Relaxed structures from a DFT study of randomly placed Si atoms on W sites in WC (P-6m2); 2.9 per 100 lattice sites, or 6% of the W sites

They can include metastable forms, forms that only their symmetry keeps from distorting, and reference structures, such as a clean host or a free molecule. Many lattices were held, and may come from another functional. Learned potentials proposed many of the starting structures, and made any amorphous part.

A periodic cell (102 C, 6 Si and 96 W atoms), relaxed in PBEsol with the lattice free:
204
Lattice="8.6844 -0.0024 -8.4637 5.7867 10.0236 5.6424 7.2354 -7.5168 8.4599" pbc="T T T"
W 10.129 2.502 -5.659
W 8.684 0.009 -5.648
C 8.69 1.669 -4.27
C 11.565 -3.35 -4.241
C 7.235 -0.833 -4.225
C 10.129 -0.833 -4.219
C 11.577 1.669 -4.231
C 10.131 4.173 -4.231
W 10.141 -2.512 -2.812
Si 12.979 -2.412 -2.844
W 2.899 0.003 -2.82
W 5.797 0 -2.826
W 8.682 0.007 -2.826
W 11.566 -0.005 -2.824
W 10.116 2.502 -2.827
W 13.018 2.501 -2.821
Si 7.223 2.551 -2.838
W 8.68 5 -2.824
W 11.58 5.016 -2.827
W 13.023 7.527 -2.835
C 14.496 -3.361 -1.362
C 8.687 -3.317 -1.372
C 11.567 -3.341 -1.419
C 13.025 -0.852 -1.39
C 4.341 -0.838 -1.408
C 7.239 -0.829 -1.423
C 10.128 -0.832 -1.421
C 5.776 1.662 -1.389
C 8.691 1.668 -1.383
C 11.579 1.672 -1.416
C 14.469 1.669 -1.414
C 7.234 4.181 -1.389
C 10.132 4.173 -1.422
C 13.025 4.178 -1.405
C 11.581 6.681 -1.414
C 14.473 6.68 -1.408
C 13.021 9.187 -1.422
Si 11.583 -4.997 0.025
W 14.47 -5.021 -0.004
W 7.24 -2.505 -0.004
W 10.137 -2.513 -0.013
W 13.036 -2.518 -0.012
W 15.918 -2.518 -0.003
W 2.885 0.004 0
W 5.786 0.004 -0.004
W 8.687 0.004 -0.005
W 11.584 -0.006 -0.006
W 14.47 -0.017 -0.007
W 4.339 2.504 -0.008
W 7.232 2.503 -0.022
W 10.126 2.497 -0.007
W 13.023 2.507 0.003
W 15.919 2.507 0.005
W 5.796 5.014 -0.001
W 8.682 5.007 -0.006
W 11.583 5.008 0.003
W 14.471 5.005 0.017
W 10.128 7.517 -0.003
W 13.032 7.513 0.001
W 15.915 7.511 0.012
C 13.024 -5.853 1.43
C 15.906 -5.855 1.436
C 14.473 -3.351 1.394
C 5.789 -3.341 1.42
C 8.681 -3.34 1.395
C 11.58 -3.338 1.418
C 17.362 -3.333 1.429
C 1.446 -0.836 1.404
C 4.34 -0.835 1.412
C 7.234 -0.832 1.409
C 10.131 -0.835 1.411
C 13.026 -0.84 1.402
C 15.917 -0.84 1.415
C 2.9 1.667 1.435
C 5.787 1.669 1.405
C 8.679 1.668 1.407
C 11.578 1.669 1.41
C 14.472 1.666 1.416
C 17.374 1.669 1.411
C 4.341 4.177 1.413
C 7.238 4.175 1.407
C 10.132 4.171 1.415
C 13.02 4.166 1.388
C 15.93 4.171 1.395
C 8.684 6.677 1.409
C 11.582 6.681 1.416
C 14.473 6.682 1.389
C 10.125 9.19 1.409
W 13.021 -7.513 2.812
W 8.684 -5.014 2.811
W 11.573 -5.018 2.799
W 14.469 -5.025 2.825
W 4.344 -2.51 2.843
W 7.232 -2.51 2.825
W 10.135 -2.509 2.81
W 13.026 -2.513 2.815
W 15.919 -2.508 2.818
W 2.897 0.001 2.821
W 5.786 0 2.822
W 8.683 0.001 2.817
W 11.581 0.001 2.818
W 14.478 -0.001 2.817
W 17.374 0.004 2.817
W 4.338 2.503 2.813
W 7.231 2.51 2.817
W 10.13 2.504 2.819
W 13.026 2.505 2.821
W 15.917 2.516 2.826
W 18.813 2.505 2.825
W 5.783 5.016 2.823
W 8.689 5.009 2.819
W 11.584 5.01 2.822
Si 14.49 4.964 2.787
W 17.377 5.025 2.836
W 7.229 7.517 2.821
W 10.127 7.522 2.821
W 13.037 7.51 2.819
C 13.013 -5.852 4.193
C 10.129 -5.848 4.228
C 5.808 -3.349 4.187
C 8.683 -3.342 4.241
C 11.577 -3.344 4.223
C 14.468 -3.348 4.211
C 4.338 -0.832 4.21
C 7.232 -0.837 4.24
C 10.131 -0.839 4.225
C 13.026 -0.839 4.23
C 15.919 -0.837 4.227
C 5.785 1.673 4.233
C 8.678 1.671 4.228
C 11.574 1.665 4.23
C 14.474 1.672 4.224
C 17.366 1.665 4.231
C 4.338 4.182 4.225
C 7.236 4.174 4.23
C 10.132 4.174 4.231
C 15.91 4.168 4.209
C 18.818 4.177 4.197
C 8.685 6.683 4.232
C 11.578 6.686 4.222
C 7.23 9.186 4.231
C 18.801 -0.837 4.256
C 20.258 1.682 4.26
C 13.013 4.172 4.263
C 5.791 6.681 4.258
W 11.582 -5.013 5.635
W 7.224 -2.509 5.647
W 10.118 -2.508 5.643
W 13.026 -2.516 5.635
W 5.786 -0.005 5.642
W 8.684 0.003 5.644
W 11.579 -0.006 5.643
W 14.473 0.001 5.642
W 17.364 -0.013 5.634
W 7.23 2.501 5.644
W 10.125 2.502 5.645
W 13.022 2.508 5.64
W 15.918 2.522 5.629
W 18.812 2.507 5.637
W 5.787 5.015 5.642
W 8.685 5.009 5.649
W 11.58 5.01 5.639
W 14.467 5.019 5.622
W 7.233 7.512 5.643
W 10.125 7.524 5.648
W 5.782 -5.006 5.651
W 8.682 -5.016 5.653
C 7.213 -5.853 7.016
C 10.137 -5.854 7.02
C 8.678 -3.329 7.019
C 11.574 -3.343 7.044
C 7.234 -0.838 7.042
C 13.025 -0.835 7.05
C 15.914 -0.835 7.049
C 14.467 1.675 7.048
C 17.36 1.671 7.041
C 10.128 4.178 7.049
C 13.021 4.178 7.048
C 10.129 -0.835 7.057
C 8.683 1.671 7.053
C 11.573 1.667 7.054
C 7.235 4.176 7.058
C 15.9 4.177 7.066
C 8.678 6.68 7.057
W 7.234 -7.505 8.458
Si 8.758 -5.013 8.504
W 10.122 -2.512 8.463
W 8.684 -0.005 8.468
W 11.573 -0.004 8.482
W 14.469 -0.001 8.465
W 10.135 2.502 8.47
W 13.016 2.504 8.466
W 15.911 2.508 8.452
W 8.679 5.012 8.478
W 11.579 5.017 8.468
C 10.114 -0.841 9.841
C 13.03 -0.841 9.847
C 11.576 1.679 9.847
C 14.465 1.671 9.876
C 10.131 4.177 9.885
C 13.025 4.177 9.882
W 10.13 -2.497 11.275
Si 11.616 -0.01 11.28
W 13.016 2.503 11.286

A periodic cell (102 C, 6 Si and 96 W atoms), relaxed in PBEsol with the lattice free:
204
Lattice="-5.7848 10.0257 -2.8211 -5.7867 0.0001 11.2889 10.125 7.5205 5.6436" pbc="T T T"
C -4.339 9.193 -1.38
W -1.452 2.503 -0.005
W -2.891 5.022 -0.006
W -4.345 7.519 -0.007
W -1.445 7.52 0
W -5.779 10.023 0.001
W -2.897 10.031 0.014
W -1.448 12.538 0.005
C 0.001 1.671 1.407
C -1.449 4.178 1.41
C 1.444 4.18 1.411
C -2.896 6.687 1.415
C 0.001 6.685 1.413
C -7.23 9.191 1.418
C -4.346 9.185 1.379
C -1.444 9.191 1.391
C 1.45 9.191 1.414
C -2.893 11.706 1.385
C -0.002 11.691 1.419
C 1.444 14.201 1.403
W -1.443 2.506 2.821
W 1.449 2.512 2.827
W -2.895 5.01 2.828
W -0.003 5.019 2.824
W 2.892 5.017 2.822
W -4.339 7.527 2.823
W -1.457 7.527 2.823
W 1.451 7.521 2.828
W 4.345 7.52 2.823
W -5.772 10.029 2.822
Si -2.857 10.021 2.795
W -0.001 10.024 2.826
W 2.896 10.026 2.841
W -4.334 12.532 2.827
W -1.45 12.52 2.823
W 1.453 12.531 2.829
W 4.34 12.528 2.827
W 2.901 15.044 2.822
W 4.339 17.54 2.822
C -2.894 1.671 4.23
C 0.007 1.671 4.239
C -4.335 4.175 4.211
C -1.446 4.178 4.238
C 1.441 4.179 4.238
C 4.337 4.177 4.234
C -5.788 6.694 4.209
C -2.896 6.682 4.228
C 0.002 6.682 4.237
C 2.892 6.686 4.238
C -7.235 9.193 4.228
C 1.445 9.185 4.209
C 4.362 9.177 4.189
C -5.779 11.699 4.234
C 0.001 11.691 4.233
C 2.89 11.699 4.212
C 5.783 11.701 4.234
C -1.444 14.205 4.235
C 1.446 14.204 4.24
C 2.9 16.708 4.225
C 5.775 6.677 4.267
C -4.352 9.185 4.266
C -1.44 9.184 4.258
C 7.231 9.199 4.263
C -2.89 11.711 4.263
C 4.334 14.201 4.256
W -2.89 0.003 5.644
W -4.348 2.509 5.643
W -1.452 2.511 5.649
Si -5.706 5.006 5.598
W -2.897 5.013 5.647
W 5.783 5.014 5.638
W -7.231 7.515 5.646
W -4.345 7.515 5.64
W -1.438 7.526 5.644
W 1.449 7.523 5.649
W 4.336 7.532 5.638
W 7.233 7.517 5.624
W -5.782 10.023 5.64
W -2.892 10.026 5.623
W 0.004 10.028 5.643
W 5.773 10.025 5.638
W -4.338 12.537 5.643
W -1.451 12.535 5.641
W 1.448 12.522 5.647
W 4.336 12.533 5.645
W 0 15.035 5.646
W 2.89 15.033 5.642
W -0.001 5.015 5.667
W 2.889 5.007 5.65
W -8.682 10.028 5.652
Si 2.818 10.049 5.67
C -1.461 4.167 7.023
C 1.454 4.176 7.031
C -0.003 6.699 7.027
C 5.785 6.682 7.047
C -10.124 9.198 7.027
C -4.339 9.194 7.048
C 7.231 9.193 7.049
C 5.781 11.697 7.049
C -2.894 1.668 7.057
C -4.336 4.171 7.078
C -5.787 6.702 7.088
C -2.897 6.683 7.059
C 2.892 6.69 7.056
C -7.235 9.195 7.067
C -1.45 9.192 7.052
C 1.438 9.188 7.082
C 4.356 9.18 7.092
C -5.782 11.702 7.05
C -2.892 11.694 7.054
C 0.004 11.694 7.054
C 2.894 11.704 7.089
C -1.446 14.204 7.059
C 1.448 14.203 7.052
C 4.339 14.205 7.056
W -5.789 5.011 8.445
W -4.338 2.514 8.461
W -1.439 2.517 8.466
W -2.891 5.011 8.462
Si 0.019 4.997 8.5
W 2.882 5.019 8.468
W -7.243 7.522 8.461
W -4.349 7.522 8.461
W -1.442 7.506 8.465
W 1.443 7.517 8.465
W 4.343 7.524 8.46
W 7.233 7.519 8.463
W -8.685 10.021 8.47
W -5.785 10.031 8.468
W -2.889 10.021 8.465
W -0.003 10.019 8.464
W 2.888 10.026 8.453
W 5.785 10.025 8.463
W -4.337 12.535 8.461
W -1.44 12.53 8.469
W 1.454 12.53 8.468
W 4.335 12.539 8.475
W -2.891 15.038 8.47
W 0.003 15.04 8.471
W 2.897 15.047 8.471
C 2.884 11.691 9.842
C -5.794 1.676 9.873
C -2.895 1.675 9.876
C -7.235 4.179 9.868
C -4.34 4.181 9.87
C -1.454 4.174 9.903
C 1.449 4.176 9.901
C -8.665 6.68 9.914
C -5.788 6.686 9.871
C -2.891 6.679 9.871
C 0.003 6.69 9.908
C 2.889 6.684 9.875
C 5.784 6.685 9.878
C -7.234 9.19 9.87
C -4.339 9.19 9.881
C -1.443 9.187 9.872
C 1.449 9.19 9.879
C 4.336 9.195 9.882
C -8.679 11.703 9.877
C -5.789 11.699 9.879
C -2.891 11.696 9.878
C 0.005 11.697 9.881
C -4.338 14.205 9.888
C -1.446 14.202 9.884
C 1.452 14.199 9.89
C 0 16.71 9.887
W -4.345 2.508 11.288
W -1.453 2.507 11.285
W -5.786 5.014 11.285
W -2.895 5.009 11.282
W -0.005 5.016 11.277
W -4.335 7.517 11.29
W -1.439 7.515 11.288
W 1.444 7.525 11.296
W 4.336 7.515 11.295
W -5.787 10.023 11.296
W -2.892 10.025 11.289
W 0.005 10.03 11.29
W 2.893 10.036 11.29
W -4.342 12.53 11.289
W -1.442 12.537 11.295
W 1.458 12.535 11.29
W -2.896 15.042 11.298
W 0.004 15.038 11.31
C -1.451 4.176 12.701
C -2.889 6.683 12.702
C -0.004 6.682 12.669
C 2.903 6.677 12.666
C -1.445 9.185 12.707
C 1.442 9.196 12.674
C 4.331 9.189 12.701
C -2.894 11.694 12.704
C -0.005 11.7 12.705
C 2.871 11.69 12.739
C -1.45 14.195 12.677
C 1.474 14.193 12.655
W 0.004 5.023 14.108
Si 1.454 7.533 14.051
W 4.327 7.519 14.119
W 0.001 10.016 14.112
W 2.883 10.03 14.108
W 1.44 12.542 14.102
Si -0.033 15.058 14.172
C 2.907 6.673 15.563

A periodic cell (102 C, 6 Si and 96 W atoms), relaxed in PBEsol with the lattice free:
204
Lattice="-7.2364 7.5235 5.6436 -10.1312 -7.5237 -2.8219 1.4466 -7.5212 11.2833" pbc="T T T"
C -7.238 -5.85 -1.386
C -10.13 -5.843 -1.417
W -10.167 -7.519 -0.009
W -11.591 -5.013 0.024
W -8.682 -5.021 -0.001
W -5.794 -5.016 -0.005
W -7.237 -2.503 0.002
W -4.344 -2.503 0.02
C -1.507 -0.668 1.271
C -8.693 -8.359 1.392
C -10.133 -5.859 1.393
C -7.237 -5.856 1.405
C -5.797 -3.353 1.417
C -2.911 -3.352 1.389
C -14.471 -3.338 1.433
C -11.581 -3.35 1.405
C -8.68 -3.349 1.418
C -10.131 -0.837 1.413
C -7.238 -0.835 1.38
C -4.359 -0.855 1.454
W -8.687 -10.026 2.812
W -10.129 -7.525 2.811
W -7.234 -7.525 2.817
W -8.68 -5.009 2.816
W -5.792 -5.019 2.82
W -13.027 -2.494 2.824
W -10.122 -2.509 2.821
W -7.227 -2.511 2.823
W -4.361 -2.492 2.817
W -17.345 0.005 2.835
W -11.581 0.003 2.822
W -8.69 0.001 2.824
Si -5.917 -0.031 2.782
W -2.897 -0.004 2.805
Si -14.4 0.065 2.823
W -7.238 2.502 2.829
W -4.352 2.515 2.829
Si -11.408 -4.887 2.859
Si -1.407 -2.794 2.891
C -2.954 1.637 4.149
C -10.13 -10.871 4.228
C -11.578 -8.357 4.217
C -8.681 -8.361 4.231
C -5.786 -8.359 4.226
C -10.129 -5.855 4.245
C -7.235 -5.858 4.23
C -4.343 -5.852 4.234
C -14.47 -3.341 4.218
C -11.579 -3.342 4.247
C -8.676 -3.343 4.223
C -5.786 -3.344 4.221
C -2.886 -3.344 4.241
C -10.131 -0.836 4.23
C -11.578 1.677 4.227
C -8.679 1.674 4.221
C -7.238 4.184 4.243
C -13.063 -5.874 4.284
C -4.307 -0.852 4.256
C -15.944 -0.83 4.281
C -13.029 -0.834 4.252
C -7.236 -0.839 4.253
C -1.446 -0.78 4.268
C -5.789 1.694 4.265
C -10.137 4.18 4.257
W -8.684 -10.031 5.64
W -5.79 -10.027 5.642
W -10.135 -7.522 5.633
W -7.233 -7.523 5.64
W -4.341 -7.522 5.645
W -14.482 -5.03 5.637
W -11.587 -5.021 5.619
W -8.687 -5.02 5.638
W -5.789 -5.019 5.642
W -2.895 -5.009 5.639
W -15.926 -2.502 5.636
W -13.029 -2.51 5.635
W -10.137 -2.512 5.639
W -7.233 -2.498 5.642
W -4.327 -2.498 5.632
W -1.441 -2.501 5.623
W -14.477 -0.001 5.628
W -11.583 -0.003 5.637
W -8.674 -0.009 5.643
W -5.78 0.003 5.629
W -2.898 0.015 5.627
W -7.225 2.521 5.646
W -4.332 2.505 5.642
W -10.134 2.514 5.65
W -8.699 5.038 5.671
W -5.788 5.043 5.651
C -13.028 -5.855 7.043
C -10.131 -5.851 7.048
C -7.235 -5.849 7.05
C -4.337 -5.85 7.049
C -11.581 -3.345 7.047
C -2.891 -3.342 7.05
C -7.23 -0.832 7.018
C -4.323 -0.84 7.012
C -5.782 1.68 7.012
C -7.244 4.189 7.04
C -8.682 -13.371 7.072
C -10.13 -10.873 7.058
C -7.234 -10.862 7.051
C -11.579 -8.357 7.052
C -8.685 -8.358 7.051
C -5.786 -8.354 7.056
C -2.893 -8.359 7.058
C -1.444 -5.846 7.063
C -14.474 -3.341 7.052
C -8.683 -3.342 7.054
C -5.784 -3.339 7.061
C -13.022 -0.84 7.052
C -10.131 -0.839 7.05
C -11.584 1.671 7.053
C -8.681 1.666 7.066
W -10.142 -12.545 8.474
W -7.236 -12.54 8.465
W -11.576 -10.032 8.465
W -8.684 -10.038 8.466
W -5.791 -10.029 8.466
W -13.026 -7.526 8.462
W -10.131 -7.522 8.463
W -7.237 -7.522 8.464
W -4.339 -7.522 8.474
W -1.445 -7.522 8.475
W -14.475 -5.016 8.459
W -11.577 -5.015 8.461
W -8.681 -5.01 8.461
W -5.789 -5.014 8.464
W -2.888 -5.01 8.469
W -0.006 -5.014 8.466
W -13.026 -2.508 8.459
W -10.13 -2.508 8.46
W -7.228 -2.501 8.46
W -4.346 -2.492 8.457
W -1.446 -2.505 8.46
W -11.571 0.003 8.461
W -8.674 0 8.461
Si -5.857 -0.016 8.496
W -2.908 0 8.457
W -10.128 2.504 8.463
W -7.227 2.478 8.457
C -10.133 -10.862 9.876
C -7.239 -10.865 9.873
C -4.344 -10.86 9.871
C -11.58 -8.359 9.88
C -8.684 -8.361 9.874
C -5.788 -8.354 9.88
C -2.897 -8.359 9.854
C -7.235 -5.85 9.871
C -13.027 -5.848 9.88
C -10.131 -5.85 9.869
C -4.338 -5.849 9.889
C -1.442 -5.842 9.853
C -14.476 -3.344 9.872
C -11.579 -3.347 9.872
C -8.683 -3.344 9.873
C -5.786 -3.343 9.864
C -2.894 -3.347 9.875
C -10.129 -0.838 9.875
C -7.244 -0.84 9.904
C -4.324 -0.842 9.904
C -8.681 1.663 9.864
C -5.784 1.678 9.901
C -7.23 4.171 9.889
Si -1.462 -7.606 11.175
W -11.577 -10.026 11.294
W -8.691 -10.034 11.29
W -13.028 -7.52 11.304
W -10.133 -7.526 11.287
W -7.232 -7.525 11.286
W -4.338 -7.514 11.302
W -14.467 -5.012 11.287
W -11.581 -5.012 11.288
W -8.684 -5.013 11.283
W -5.787 -5.014 11.29
W -2.888 -5.022 11.297
W -10.132 -2.507 11.286
W -7.238 -2.504 11.285
W -4.336 -2.504 11.284
W -8.679 -0.005 11.285
W -5.786 0 11.273
W -7.227 2.508 11.281
C -14.491 -8.373 12.646
C -11.575 -8.357 12.673
C -13.025 -5.842 12.671
C -10.129 -5.846 12.703
C -7.238 -5.849 12.703
C -4.345 -5.834 12.665
C -11.579 -3.338 12.699
C -8.683 -3.338 12.693
C -5.789 -3.335 12.705
C -2.894 -3.33 12.688
C -7.234 -0.837 12.695
C -4.344 -0.831 12.697
C -5.788 1.671 12.686
C -1.466 -5.805 12.773
W -11.577 -5.017 14.107
W -8.683 -5.012 14.109
W -10.135 -2.504 14.115
W -7.235 -2.51 14.115
W -4.347 -2.5 14.11
W -5.79 -0.002 14.113
C -7.228 -0.854 15.494
